Relaxed point defects in MnGaN2 (I-42d)

Each is one defect in a periodic cell, named by the atoms that it adds and removes. Nearby atoms may have rearranged, and its site needn't be the most stable one. Unless it was free, the lattice is the bulk crystal's, which may come from another functional.

One Ga vacancy (Ga23Mn24N48, net moment 0.1 μB), relaxed in r2SCAN:
95
Lattice="4.4184 -4.5752 8.8888 0.1568 0.1568 -17.7776 6.7623 6.7623 13.2139" pbc="T T T"
N 1.414 -1.155 -14.583
Mn 2.328 0.156 -11.177
N 3.456 -3.261 -10.028
N 3.487 1.255 -10.033
Mn 0.082 0.074 -8.878
Mn 4.616 0.124 -8.891
N 3.432 -1.048 -7.8
N 1.206 1.188 -7.801
N 3.484 3.481 -7.81
Ga 2.332 0.045 -6.667
Mn 4.616 2.393 -6.692
Mn 4.557 -2.205 -6.642
N 5.773 3.569 -5.688
N 3.455 1.178 -5.579
N 1.215 -1.087 -5.487
N 5.799 -1.074 -5.55
Ga 4.566 0.061 -4.466
Mn 2.349 2.344 -4.483
Mn 6.871 2.385 -4.527
N 5.902 -3.068 -3.37
N 3.392 -1.157 -3.443
N 5.681 1.193 -3.375
N 3.513 3.486 -3.44
N 5.789 5.747 -3.376
Ga 4.541 -2.216 -2.275
Mn 6.813 0.094 -2.251
Ga 4.593 2.349 -2.284
Mn 6.942 4.648 -2.276
Mn 2.283 0.073 -2.229
N 3.439 -3.36 -1.158
N 3.462 1.237 -1.16
N 7.986 1.268 -1.221
N 5.71 3.519 -1.175
N 5.615 -1.081 -1.108
Mn 4.554 0.076 -0.053
Mn 9.077 0.092 -0.073
Ga 6.845 2.35 -0.086
Ga 2.272 -2.246 -0.007
Ga 6.759 -2.216 -0.012
Mn 0.017 0.01 0
Mn 4.583 4.571 -0.039
N 5.72 1.176 0.99
N 7.985 3.481 0.999
N 3.412 -1.088 1.068
N 1.165 1.146 1.069
N 5.522 5.501 1.071
Mn 9.094 2.346 2.127
Ga 6.864 4.543 2.143
Mn 4.497 -2.224 2.221
Ga 2.266 0.016 2.187
Ga 6.793 0.048 2.171
Mn 4.558 2.31 2.155
N 7.937 5.73 3.208
N 5.63 -1.057 3.271
N 7.897 1.197 3.291
N 5.763 3.408 3.298
N 3.309 1.173 3.351
Ga 9.069 4.595 4.332
Ga 4.478 0.005 4.424
Ga 9.067 0.076 4.38
Mn 2.288 2.28 4.428
Mn 6.809 2.275 4.405
Ga 4.564 4.549 4.364
Ga 4.456 -4.525 4.483
N 3.388 3.354 5.422
N 7.952 3.379 5.403
N 5.572 -3.379 5.545
N 3.322 -1.169 5.465
N 5.604 1.138 5.496
Ga 4.43 -2.279 6.638
Mn 6.746 -0.01 6.609
Ga 4.477 2.22 6.633
Ga 9.056 2.259 6.606
Mn 6.785 4.521 6.585
N 5.538 -1.153 7.749
N 7.933 1.111 7.732
N 5.596 3.342 7.724
N 9.957 3.606 7.667
Mn 9.036 4.54 8.747
Ga 6.683 -2.267 8.83
Ga 6.743 2.249 8.815
N 7.932 3.466 9.821
N 7.833 -1.101 9.878
N 5.625 1.115 9.949
N 5.66 5.654 9.873
Mn 9.017 2.23 10.984
Ga 6.776 4.535 11.01
Ga 6.735 -0.035 11.07
N 7.872 1.081 12.132
N 7.894 5.632 12.12
N 10.078 1.118 14.335
N 7.869 3.403 14.328
Ga 8.969 2.224 15.45
N 10.088 3.345 16.579
Mn 8.961 4.465 17.608
